Relaxed structures from a DFT study of an O vacancy holding one H in amorphous In2O3

They can include metastable forms and reference structures, such as a clean host or a free molecule. Learned potentials proposed many of the starting structures, and made any amorphous part.

A periodic cell (HIn72O107, charge +1), relaxed in r2SCAN:
180
Lattice="13.4489 0 0 0 13.4489 0 0 0 13.4489" pbc="T T T"
O 9.035 3.932 0.217
In 4.996 10.206 0.25
In 2.216 12.487 0.274
In 2.362 7.726 0.363
In 13.211 10.512 0.381
O 9.667 0.643 0.506
O 6.71 1.705 0.462
O 3.602 6.127 0.865
In 10.634 8.343 0.869
O 12.171 1.716 0.999
O 3.381 0.566 1.126
O 6.971 7.464 1.083
In 8.457 11.872 1.073
In 7.899 5.475 1.217
O 6.893 10.436 1.222
O 3.515 11.249 1.207
In 10.211 2.596 1.28
O 1.296 9.254 1.33
In 11.554 13.14 1.252
O 0.411 12.365 1.411
In 2.151 2.151 1.593
In 12.667 5.052 1.595
O 0.913 6.474 1.647
O 4.157 8.716 1.588
O 3.604 3.652 1.746
O 12.145 9.54 1.929
O 10.299 11.614 1.948
O 11.637 6.794 2.087
In 5.035 6.966 2.224
O 0.725 3.737 2.272
In 7.306 1.393 2.485
O 6.142 5.093 2.562
In 7.487 9.003 2.603
In 2.246 5.16 2.67
O 9.538 8.675 2.724
In 2.814 9.981 2.738
O 7.671 12.866 2.708
O 11.343 3.755 2.779
In 13.381 8.059 2.766
O 8.834 2.667 2.872
In 12.8 2.292 3.239
O 8.847 5.642 3.174
O 1.327 1.265 3.324
O 11.971 0.308 3.394
In 4.832 3.696 3.474
In 10.961 10.27 3.453
In 0.529 12.766 3.53
O 5.643 1.863 3.624
O 3.55 6.378 3.696
In 10.379 6.957 3.856
O 6.374 7.643 3.851
H 0.214 5.908 4.109
O 1.374 8.747 4.094
O 2.105 11.539 4.074
O 2.938 3.705 4.438
In 9.812 3.799 4.37
In 7.064 5.756 4.394
O 11.869 8.41 4.437
O 7.343 10.083 4.445
O 12.719 11.26 4.4
O 3.926 9.598 4.5
In 7.652 12.208 4.737
O 9.822 11.288 4.878
O 5.526 12.523 4.893
O 13.384 3.063 5.154
In 2.893 7.708 5.206
In 1.856 2.026 5.277
O 10.973 5.414 5.336
In 11.455 12.751 5.282
O 7.757 0.77 5.431
O 5.536 4.536 5.352
In 5.708 9.093 5.427
In 5.627 1.015 5.533
In 3.689 11.841 5.481
O 10.483 2.202 5.598
In 0.838 10.223 5.56
O 0.094 0.248 5.744
O 8.243 4.633 5.729
In 13.257 5.247 5.728
O 9.516 7.747 5.72
O 3.355 0.635 6.075
In 8.793 9.716 6.069
In 3.553 4.739 6.268
O 4.712 7.387 6.27
O 1.956 6.049 6.365
In 11.517 8.302 6.542
In 12.167 2.297 6.819
O 2.041 8.81 6.845
O 12.751 9.919 6.913
O 4.776 10.619 6.891
O 2.056 11.442 6.873
O 7.879 11.456 6.871
In 9.112 1.254 6.973
In 9.422 5.899 7.012
O 2.384 3.067 7.099
O 7.134 8.731 7.104
O 10.615 13.059 7.096
In 6.638 4.035 7.172
O 12.907 6.872 7.175
O 5.548 2.159 7.285
In 1.021 13.135 7.54
O 12.884 4.166 7.554
O 10.187 10.024 7.809
O 4.782 4.993 7.984
In 5.739 7.177 8.026
In 3.653 1.612 8.141
O 7.476 5.9 8.072
In 1.35 7.323 8.127
O 8.087 2.858 8.159
In 3.268 9.911 8.175
In 6.484 10.559 8.17
O 0.072 1.523 8.283
O 10.506 7.346 8.274
O 10.791 1.825 8.453
O 10.263 4.681 8.487
In 9.329 11.974 8.467
O 8.169 0.215 8.589
In 1.007 3.45 8.775
In 12.007 5.723 8.81
In 12.233 10.363 8.827
O 5.228 9.026 9.018
O 2.443 0.092 9.055
O 13.173 12.207 9.078
In 6.801 1.572 9.332
O 0.817 5.684 9.306
In 9.312 8.699 9.354
O 2.813 8.132 9.527
In 11.991 0.617 9.694
O 2.929 3.027 9.674
In 9.671 3.058 9.669
O 0.159 8.929 9.694
O 8.198 10.474 9.719
O 5.847 11.822 9.667
O 4.899 1.053 9.808
In 4.44 4.512 10.033
O 2.741 10.987 9.962
In 7.481 5.618 10.185
O 5.516 6.463 10.175
O 6.356 3.733 10.326
O 10.479 12.564 10.331
O 11.003 9.529 10.381
In 4.132 12.64 10.372
O 8.281 7.493 10.739
In 1.144 12.498 10.665
In 4.718 8.234 10.846
O 0.513 3.524 10.919
O 11.787 6.106 10.915
O 8.13 1.726 11.05
In 1.834 9.329 11.025
O 8.944 4.455 11.069
O 0.048 0.738 11.178
In 12.443 8.019 11.189
O 10.982 2.007 11.256
In 1.184 5.457 11.339
In 6.955 11.274 11.31
In 2.401 2.106 11.491
O 3.235 5.142 11.635
In 9.581 0.466 11.848
O 2.752 13.422 11.839
In 10.442 10.846 11.931
O 6.195 9.378 12.046
O 1.002 7.406 12.078
O 1.138 11.018 12.237
In 10.382 5.233 12.334
O 3.469 8.916 12.344
In 12.798 2.393 12.438
O 4.304 2.542 12.395
In 7.376 3.163 12.37
O 8.562 12.079 12.38
O 5.319 12.251 12.414
In 7.86 8.163 12.703
O 12.004 9.038 12.852
O 11.822 11.953 12.964
O 6.434 4.872 13.11
O 1.316 2.399 13.206
O 12.002 4.3 13.232
O 9.282 9.594 13.197
In 4.982 0.745 13.282
In 4.374 4.445 13.329
O 9.423 6.733 13.445

A periodic cell (HIn72O107, charge +1), relaxed in HSE06:
180
Lattice="13.4489 0 0 0 13.4489 0 0 0 13.4489" pbc="T T T"
O 9.035 3.93 0.222
In 5.019 10.201 0.268
In 2.224 12.477 0.259
In 2.362 7.723 0.352
In 13.222 10.497 0.379
O 9.674 0.644 0.496
O 6.714 1.702 0.487
O 3.605 6.132 0.851
In 10.652 8.331 0.864
O 12.157 1.706 0.987
O 3.368 0.564 1.106
O 6.987 7.468 1.071
In 8.456 11.902 1.093
In 7.906 5.488 1.212
O 6.918 10.438 1.231
O 3.518 11.235 1.185
In 11.554 13.134 1.248
In 10.212 2.592 1.281
O 1.311 9.24 1.332
O 0.43 12.348 1.406
In 2.146 2.147 1.59
In 12.662 5.046 1.598
O 4.169 8.717 1.579
O 0.905 6.467 1.668
O 3.59 3.656 1.755
O 12.15 9.542 1.935
O 10.288 11.633 1.966
O 11.642 6.787 2.095
In 5.029 6.969 2.22
O 0.724 3.733 2.272
In 7.311 1.409 2.504
O 6.132 5.105 2.563
In 7.501 9 2.605
In 2.237 5.16 2.67
O 9.545 8.672 2.71
In 2.821 9.98 2.731
O 7.66 12.884 2.721
O 11.352 3.737 2.78
In 13.383 8.063 2.764
O 8.855 2.657 2.882
In 12.805 2.283 3.244
O 8.842 5.651 3.168
O 1.327 1.263 3.326
O 11.99 0.3 3.394
In 10.961 10.267 3.446
In 4.825 3.714 3.479
In 0.534 12.756 3.522
O 5.665 1.901 3.641
O 3.535 6.384 3.677
O 6.378 7.648 3.835
In 10.38 6.964 3.851
H 0.224 5.875 4.133
O 1.37 8.744 4.098
O 2.112 11.535 4.062
In 9.816 3.812 4.369
In 7.06 5.764 4.378
O 11.87 8.402 4.431
O 7.344 10.084 4.446
O 12.727 11.254 4.402
O 2.947 3.702 4.452
O 3.929 9.587 4.485
In 7.63 12.201 4.743
O 9.835 11.26 4.884
O 5.507 12.532 4.906
O 13.38 3.039 5.164
In 2.901 7.71 5.2
In 1.856 2.03 5.277
O 5.533 4.563 5.347
O 10.964 5.428 5.327
In 11.471 12.726 5.289
O 7.745 0.749 5.446
In 5.706 9.102 5.418
In 5.625 1.019 5.527
In 3.673 11.847 5.483
O 10.463 2.249 5.632
In 0.832 10.211 5.561
O 8.237 4.668 5.723
In 13.244 5.232 5.739
O 9.531 7.767 5.724
O 0.072 0.223 5.76
O 3.343 0.645 6.067
In 8.795 9.724 6.083
In 3.552 4.722 6.279
O 4.717 7.41 6.266
O 1.982 6.052 6.368
In 11.528 8.284 6.53
In 12.154 2.302 6.832
O 2.04 8.805 6.84
O 12.75 9.891 6.923
O 4.759 10.623 6.893
O 2.036 11.443 6.855
O 7.867 11.448 6.878
In 9.103 1.254 6.968
In 9.416 5.918 7.011
O 2.376 3.063 7.107
O 7.122 8.745 7.086
O 10.58 13.066 7.067
In 6.637 4.045 7.156
O 12.912 6.859 7.181
O 5.53 2.184 7.25
In 1 13.127 7.546
O 12.888 4.161 7.563
O 10.186 10.054 7.842
O 4.786 4.994 7.978
In 5.744 7.185 8.011
In 3.651 1.607 8.126
O 7.47 5.904 8.073
In 1.371 7.303 8.109
O 8.073 2.866 8.16
In 3.256 9.912 8.164
In 6.47 10.555 8.169
O 0.051 1.521 8.287
O 10.5 7.366 8.266
O 10.778 1.823 8.461
O 10.268 4.697 8.469
In 9.313 11.984 8.464
O 8.165 0.227 8.588
In 1.005 3.426 8.784
In 12.006 5.731 8.806
In 12.239 10.348 8.832
O 2.431 0.096 9.034
O 5.226 9.014 9.004
O 13.157 12.2 9.082
In 6.81 1.587 9.336
O 0.828 5.677 9.297
In 9.337 8.72 9.381
O 2.802 8.149 9.507
In 11.966 0.618 9.701
O 2.941 3.016 9.677
In 9.673 3.082 9.651
O 0.155 8.942 9.728
O 8.192 10.48 9.724
O 5.817 11.776 9.688
O 4.915 1.029 9.751
O 2.735 10.998 9.944
In 4.453 4.513 10.015
In 7.478 5.63 10.18
O 5.513 6.474 10.167
O 6.357 3.751 10.34
O 10.451 12.587 10.349
O 11.016 9.545 10.411
In 4.122 12.648 10.362
O 8.27 7.505 10.734
In 1.131 12.514 10.662
In 4.731 8.25 10.834
O 0.539 3.524 10.926
O 11.761 6.125 10.893
In 1.846 9.343 11.012
O 8.104 1.73 11.069
O 8.948 4.468 11.056
O 13.438 0.712 11.185
In 12.463 8.009 11.203
O 10.964 2.025 11.254
In 1.231 5.452 11.311
In 6.948 11.279 11.316
In 2.44 2.129 11.513
O 3.256 5.088 11.63
In 9.562 0.485 11.849
O 2.736 13.429 11.815
In 10.423 10.875 11.925
O 1.03 7.371 12.07
O 6.199 9.386 12.061
O 1.142 11.026 12.229
In 10.386 5.228 12.328
O 3.468 8.898 12.32
In 12.799 2.389 12.43
O 4.32 2.528 12.428
In 7.38 3.165 12.387
O 8.549 12.081 12.397
O 5.326 12.278 12.416
In 7.879 8.17 12.7
O 12.066 8.969 12.891
O 11.814 11.909 12.994
O 6.434 4.848 13.14
O 1.313 2.364 13.201
O 11.999 4.303 13.233
O 9.322 9.568 13.165
In 4.998 0.739 13.313
In 4.381 4.441 13.342
O 9.433 6.723 13.438

A periodic cell (HIn72O107, charge +1), relaxed in r2SCAN:
180
Lattice="13.4489 0 0 0 13.4489 0 0 0 13.4489" pbc="T T T"
O 9.106 3.902 0.204
In 2.358 7.657 0.342
In 4.975 10.246 0.263
In 13.223 10.481 0.327
In 2.188 12.592 0.265
O 3.984 6.409 0.417
O 9.652 0.577 0.539
O 6.768 1.652 0.54
In 10.67 8.32 0.823
O 12.119 1.683 0.984
O 7.061 7.492 1.039
In 8.46 11.992 1.104
O 3.382 0.626 1.177
In 7.957 5.491 1.18
O 6.896 10.537 1.234
O 3.457 11.298 1.177
In 11.572 13.069 1.228
In 10.141 2.513 1.327
O 1.315 9.207 1.307
O 0.381 12.344 1.381
In 2.188 2.255 1.627
In 12.684 5.022 1.558
O 1 6.408 1.744
O 4.224 8.803 1.658
O 3.473 3.906 1.763
O 12.171 9.532 1.898
O 10.284 11.593 1.959
O 11.683 6.772 2.056
In 5.066 6.987 2.113
O 0.658 3.675 2.321
O 6.18 5.145 2.512
In 7.532 9.054 2.529
In 7.225 1.418 2.609
O 11.304 3.728 2.744
In 13.437 8.064 2.729
O 9.571 8.675 2.685
In 2.815 9.986 2.708
O 7.705 12.914 2.794
O 8.763 2.698 2.891
In 12.743 2.2 3.159
In 1.917 5.139 3.243
O 8.849 5.661 3.157
O 1.313 1.216 3.275
O 11.959 0.224 3.388
In 4.771 3.86 3.421
In 10.984 10.253 3.424
In 0.537 12.705 3.506
O 5.491 1.957 3.566
O 3.601 6.335 3.638
In 10.383 6.976 3.795
O 6.382 7.733 3.754
O 1.474 8.644 4.102
O 2.108 11.49 4.075
In 9.754 3.843 4.345
In 7.045 5.861 4.364
O 11.937 8.354 4.375
O 12.755 11.178 4.399
O 2.928 3.585 4.518
O 3.956 9.657 4.501
O 7.461 10.089 4.473
In 7.641 12.24 4.798
O 5.507 12.53 4.847
O 9.88 11.267 4.888
O 13.232 2.852 5.123
In 3.155 7.717 5.199
In 1.731 1.865 5.275
O 5.565 4.617 5.297
O 10.964 5.429 5.269
In 5.785 9.254 5.33
In 11.502 12.673 5.29
O 7.622 0.842 5.426
In 5.483 1.058 5.449
In 13.066 5.072 5.469
In 0.917 10.129 5.544
In 3.699 11.809 5.487
O 10.346 2.295 5.641
O 0.196 0.104 5.698
O 8.239 4.762 5.728
O 9.578 7.773 5.691
O 3.329 0.544 6.064
H 1.66 5.783 6.08
In 8.919 9.75 6.128
O 5.06 7.535 6.224
In 3.723 4.317 6.402
In 11.661 8.185 6.46
O 2.47 6.045 6.557
O 2.183 8.718 6.843
In 12.037 2.276 6.854
O 12.843 9.81 6.913
O 4.901 10.596 6.893
O 2.114 11.354 6.89
O 7.887 11.46 6.868
In 9.018 1.27 6.952
O 5.237 2.445 7.023
In 9.403 5.987 7.044
O 10.594 13.136 7.04
O 2.254 2.916 7.085
In 6.681 4.094 7.142
O 13.085 6.78 7.075
O 12.892 4.109 7.478
In 0.991 13.019 7.548
O 7.607 8.713 7.603
O 10.254 10.153 7.842
O 4.85 5.069 8.015
In 3.607 1.51 8.115
In 5.849 7.203 8.084
O 13.431 1.431 8.25
O 8.01 2.852 8.167
O 7.512 5.87 8.164
In 1.365 7.378 8.237
O 10.63 7.38 8.223
In 3.344 9.902 8.189
In 6.564 10.549 8.253
O 10.296 4.679 8.405
O 10.703 1.797 8.489
In 9.345 12.033 8.49
O 8.091 0.215 8.559
In 12.076 5.689 8.707
In 0.968 3.359 8.761
In 12.216 10.288 8.805
O 2.386 0.046 9.047
O 5.256 9.004 9.037
O 13.151 12.134 9.07
In 9.21 8.707 9.22
O 0.865 5.617 9.278
In 6.82 1.605 9.438
O 2.967 2.98 9.599
O 2.843 8.151 9.58
In 11.954 0.584 9.681
O 4.924 0.972 9.662
In 9.675 3.115 9.652
O 0.176 8.861 9.668
O 5.804 11.745 9.735
O 8.273 10.568 9.818
In 4.397 4.527 10.028
O 2.754 10.982 9.961
In 7.419 5.595 10.296
O 5.454 6.443 10.279
O 10.453 12.587 10.331
O 6.312 3.702 10.366
O 10.97 9.448 10.36
In 4.118 12.632 10.423
O 8.249 7.493 10.692
In 1.133 12.527 10.662
O 11.895 6.007 10.848
O 0.501 3.391 10.868
In 4.718 8.263 10.907
In 1.825 9.347 11.045
O 8.104 1.692 11.119
O 8.961 4.456 11.062
In 12.402 7.97 11.138
O 13.325 0.601 11.24
O 10.944 2.053 11.284
In 0.985 5.373 11.359
In 6.961 11.287 11.367
In 2.521 2.3 11.555
O 3.033 4.762 11.663
O 2.738 0.055 11.822
In 9.606 0.468 11.871
In 10.382 10.82 11.859
O 1.008 7.34 12.07
O 6.199 9.393 12.079
O 1.133 11.041 12.216
In 10.458 5.16 12.312
In 12.808 2.317 12.429
In 7.371 3.113 12.442
O 3.446 8.986 12.369
O 8.57 12.095 12.409
O 5.313 12.277 12.446
O 4.442 2.527 12.473
In 7.892 8.147 12.647
O 12.073 8.953 12.836
O 11.772 11.873 12.946
O 12.216 4.366 13.111
O 6.502 4.865 13.091
O 1.318 2.289 13.222
O 9.308 9.553 13.164
In 4.394 4.478 13.341
In 5.018 0.721 13.387
O 9.494 6.687 13.389

A periodic cell (HIn72O107, charge +1), relaxed in HSE06:
180
Lattice="13.4489 0 0 0 13.4489 0 0 0 13.4489" pbc="T T T"
O 9.074 3.899 0.209
In 2.333 7.629 0.339
In 5.002 10.223 0.282
In 13.225 10.458 0.322
In 2.199 12.553 0.254
O 9.672 0.595 0.524
O 3.934 6.376 0.47
O 6.745 1.653 0.556
In 10.683 8.306 0.818
O 12.131 1.669 0.978
O 7.061 7.494 1.027
O 3.341 0.622 1.13
In 8.466 12.002 1.126
In 7.94 5.504 1.173
O 6.928 10.525 1.243
O 3.473 11.271 1.159
In 11.58 13.068 1.213
In 10.165 2.534 1.309
O 1.332 9.189 1.31
O 0.395 12.32 1.373
In 2.173 2.265 1.614
In 12.685 5.023 1.557
O 3.549 3.807 1.721
O 4.263 8.811 1.683
O 0.971 6.404 1.788
O 12.173 9.535 1.905
O 10.286 11.623 1.976
O 11.672 6.764 2.062
In 5.029 6.973 2.137
O 0.668 3.689 2.335
O 6.16 5.157 2.516
In 7.527 9.032 2.535
In 7.24 1.433 2.604
O 11.319 3.716 2.746
In 13.43 8.071 2.733
O 9.569 8.677 2.67
In 2.822 9.978 2.704
O 7.692 12.924 2.802
O 8.807 2.666 2.894
O 8.842 5.661 3.148
In 12.754 2.2 3.159
O 1.312 1.219 3.272
O 11.981 0.222 3.389
In 4.743 3.863 3.415
In 1.797 5.176 3.396
In 10.982 10.252 3.415
In 0.543 12.703 3.497
O 5.54 1.993 3.591
O 3.544 6.332 3.651
In 10.374 6.981 3.785
O 6.378 7.724 3.755
O 1.46 8.655 4.112
O 2.113 11.49 4.058
In 9.76 3.847 4.336
In 7.04 5.849 4.345
O 11.929 8.349 4.368
O 12.759 11.185 4.406
O 2.92 3.586 4.524
O 3.943 9.652 4.503
O 7.451 10.084 4.488
In 7.607 12.232 4.803
O 9.895 11.235 4.893
O 5.484 12.535 4.855
O 13.22 2.835 5.134
O 10.968 5.438 5.247
In 3.15 7.725 5.209
In 1.723 1.861 5.277
O 5.556 4.632 5.287
In 5.769 9.264 5.321
In 11.501 12.666 5.275
In 5.481 1.063 5.441
O 7.609 0.809 5.454
In 13.049 5.057 5.496
In 0.908 10.134 5.544
In 3.682 11.817 5.488
O 0.212 0.097 5.706
O 10.327 2.338 5.673
O 8.236 4.787 5.72
O 9.586 7.788 5.69
O 3.327 0.554 6.057
H 1.672 5.794 6.102
In 8.924 9.758 6.149
O 5.056 7.567 6.237
In 3.725 4.311 6.399
In 11.666 8.169 6.445
O 2.484 6.047 6.565
O 2.181 8.72 6.847
In 9.011 1.268 6.945
In 12.025 2.278 6.862
O 12.847 9.778 6.924
O 4.896 10.601 6.895
O 2.101 11.355 6.877
O 7.881 11.455 6.877
O 5.221 2.459 6.995
In 9.393 6.01 7.036
O 10.576 13.149 7.002
O 2.25 2.917 7.088
In 6.679 4.099 7.123
O 13.075 6.769 7.08
O 12.882 4.104 7.493
O 7.632 8.726 7.636
In 0.978 13.016 7.554
O 10.258 10.186 7.871
O 4.858 5.056 8.005
In 3.603 1.511 8.1
In 5.858 7.208 8.078
O 7.997 2.855 8.158
O 7.508 5.875 8.151
In 1.357 7.394 8.233
O 10.622 7.399 8.21
In 3.347 9.902 8.182
O 13.412 1.432 8.255
In 6.563 10.544 8.259
O 10.294 4.702 8.382
O 10.7 1.798 8.493
In 9.343 12.047 8.49
O 8.114 0.233 8.571
In 12.067 5.701 8.712
In 0.963 3.344 8.758
In 12.226 10.275 8.808
O 2.378 0.051 9.031
O 5.256 8.997 9.029
O 13.148 12.128 9.076
In 9.224 8.727 9.239
O 0.863 5.633 9.255
In 6.833 1.61 9.446
O 4.945 0.943 9.597
O 2.966 2.969 9.606
In 9.681 3.14 9.616
O 2.839 8.167 9.567
In 11.947 0.603 9.702
O 0.181 8.857 9.69
O 5.798 11.714 9.749
O 8.287 10.586 9.842
O 2.762 10.989 9.947
In 4.433 4.507 10.006
In 7.433 5.603 10.276
O 5.473 6.453 10.254
O 10.443 12.614 10.345
O 6.332 3.711 10.359
O 10.995 9.464 10.384
In 4.125 12.637 10.412
O 8.254 7.496 10.698
In 1.129 12.532 10.655
O 11.837 6.031 10.831
O 0.513 3.431 10.861
In 4.732 8.263 10.895
O 8.968 4.454 11.039
In 1.849 9.357 11.037
In 12.414 7.959 11.146
O 13.335 0.619 11.235
O 8.063 1.68 11.152
O 10.943 2.049 11.27
In 1.111 5.382 11.3
In 6.956 11.298 11.379
In 2.532 2.272 11.551
O 3.114 4.793 11.63
O 2.726 0.037 11.803
In 10.355 10.856 11.836
In 9.587 0.489 11.871
O 1.039 7.298 12.06
O 6.204 9.4 12.087
O 1.131 11.034 12.203
In 10.435 5.169 12.305
In 12.812 2.342 12.42
O 4.445 2.51 12.44
O 3.452 8.946 12.357
O 8.561 12.101 12.43
O 5.315 12.305 12.437
In 7.362 3.109 12.462
In 7.908 8.157 12.649
O 12.156 8.851 12.888
O 11.766 11.826 12.962
O 6.488 4.846 13.104
O 9.356 9.53 13.124
O 1.323 2.362 13.2
O 12.12 4.322 13.158
In 4.399 4.463 13.343
In 5.008 0.73 13.394
O 9.486 6.681 13.392

A periodic cell (HIn72O107, charge +1), relaxed in r2SCAN:
180
Lattice="13.4489 0 0 0 13.4489 0 0 0 13.4489" pbc="T T T"
O 9.009 3.93 0.151
In 4.981 10.177 0.254
In 2.221 12.464 0.285
O 6.687 1.69 0.435
In 2.348 7.709 0.388
In 13.205 10.495 0.388
O 9.665 0.643 0.48
O 3.571 6.11 0.884
In 10.631 8.33 0.88
O 12.168 1.672 0.966
In 8.439 11.82 1.047
O 3.367 0.562 1.115
O 6.954 7.444 1.078
In 10.184 2.595 1.228
In 7.879 5.456 1.211
O 6.875 10.4 1.217
O 3.522 11.235 1.224
In 11.521 13.099 1.232
O 1.29 9.24 1.351
O 0.407 12.337 1.4
In 2.141 2.154 1.558
In 12.641 5.039 1.637
O 4.145 8.691 1.602
O 3.585 3.648 1.748
O 0.891 6.453 1.739
O 12.141 9.52 1.936
O 10.281 11.567 1.913
O 11.619 6.785 2.115
In 5.015 6.939 2.238
O 0.689 3.71 2.322
In 7.29 1.368 2.458
O 6.12 5.068 2.557
In 7.481 8.973 2.599
In 2.229 5.13 2.724
O 9.533 8.669 2.731
O 7.682 12.848 2.672
O 8.793 2.681 2.813
O 11.322 3.689 2.762
In 13.376 8.066 2.811
In 2.823 9.956 2.755
In 12.763 2.157 3.083
O 8.818 5.636 3.164
O 1.328 1.211 3.254
O 11.954 0.22 3.379
In 4.811 3.66 3.47
In 10.958 10.267 3.452
In 0.552 12.702 3.513
O 5.63 1.83 3.601
O 3.559 6.338 3.738
O 6.367 7.632 3.846
In 10.353 6.962 3.878
O 1.388 8.729 4.141
O 2.139 11.503 4.086
In 9.764 3.806 4.323
O 2.892 3.639 4.435
In 7.024 5.74 4.394
O 7.359 10.073 4.431
O 12.736 11.207 4.383
O 11.872 8.396 4.476
O 3.959 9.578 4.503
In 7.681 12.197 4.704
H 0.018 3.689 4.897
O 9.84 11.289 4.879
O 5.56 12.493 4.865
O 13.295 2.749 5.106
In 1.879 1.866 5.245
In 2.957 7.729 5.238
O 5.5 4.489 5.342
O 10.909 5.416 5.32
In 11.534 12.712 5.322
O 7.769 0.76 5.387
In 5.743 9.101 5.435
In 5.644 0.989 5.516
In 3.719 11.836 5.485
O 0.279 0.101 5.644
O 10.404 2.283 5.649
In 0.877 10.241 5.601
O 8.198 4.628 5.726
In 13.373 5.751 5.654
O 9.519 7.761 5.742
O 3.439 0.598 6.056
In 8.79 9.719 6.054
In 3.528 4.687 6.257
O 4.791 7.382 6.262
O 2.052 6.131 6.452
In 11.464 8.414 6.587
O 2.087 8.849 6.879
O 12.738 10.043 6.922
O 4.814 10.624 6.887
O 2.101 11.473 6.918
O 7.905 11.458 6.864
In 9.08 1.21 6.96
In 11.877 2.732 7.012
In 9.444 5.847 6.994
O 2.386 2.989 7.05
O 7.167 8.737 7.131
O 10.616 13.031 7.088
In 6.627 4.025 7.17
O 5.579 2.119 7.292
O 12.933 7.089 7.268
O 13.091 4.365 7.377
In 0.994 13.17 7.55
O 10.197 9.96 7.801
O 4.785 4.959 7.972
In 5.784 7.187 8.029
In 3.676 1.601 8.133
O 7.513 5.873 8.101
O 13.393 1.62 8.192
O 8.084 2.861 8.163
In 1.412 7.393 8.207
In 3.299 9.974 8.196
In 6.511 10.572 8.171
O 10.517 4.457 8.254
O 10.46 7.248 8.306
O 10.684 1.743 8.496
In 9.348 11.963 8.468
O 8.134 0.178 8.573
In 1.027 3.461 8.707
In 12.063 5.762 8.785
In 12.259 10.387 8.866
O 5.249 9.043 9.021
O 2.397 0.157 9.062
O 13.183 12.243 9.095
In 6.802 1.56 9.319
O 0.835 5.727 9.319
In 9.3 8.667 9.351
O 2.924 3.042 9.644
O 2.845 8.19 9.582
In 12.01 0.636 9.681
In 9.65 3.063 9.669
O 0.192 8.977 9.74
O 8.221 10.473 9.716
O 5.853 11.833 9.66
O 4.896 1.061 9.824
In 4.432 4.512 10.024
O 2.758 11.029 9.993
In 7.444 5.63 10.222
O 5.492 6.47 10.152
O 10.498 12.55 10.318
O 6.352 3.736 10.359
O 11.005 9.506 10.37
In 4.151 12.652 10.405
In 1.159 12.513 10.677
O 8.243 7.51 10.753
In 4.724 8.248 10.846
O 0.485 3.535 10.859
O 11.801 6.103 10.898
O 8.15 1.747 11.033
O 9.015 4.532 10.972
In 1.855 9.361 11.073
O 0.091 0.78 11.159
In 12.463 8.012 11.198
O 10.997 2.001 11.255
In 1.181 5.445 11.345
In 6.954 11.268 11.3
In 2.364 2.108 11.453
O 3.235 5.156 11.625
In 9.588 0.458 11.825
In 10.439 10.825 11.922
O 2.755 13.439 11.855
O 6.193 9.384 12.045
O 1.002 7.397 12.104
In 10.39 5.249 12.329
O 1.145 11.034 12.259
In 12.796 2.418 12.415
O 4.272 2.547 12.379
In 7.327 3.142 12.365
O 3.482 8.911 12.375
O 8.563 12.073 12.362
O 5.313 12.252 12.401
In 7.851 8.167 12.719
O 11.991 9.033 12.851
O 11.827 11.937 12.941
O 6.413 4.872 13.099
O 1.315 2.515 13.181
O 9.275 9.597 13.211
In 4.95 0.747 13.257
O 11.978 4.291 13.259
In 4.345 4.444 13.326
O 9.418 6.732 13.447
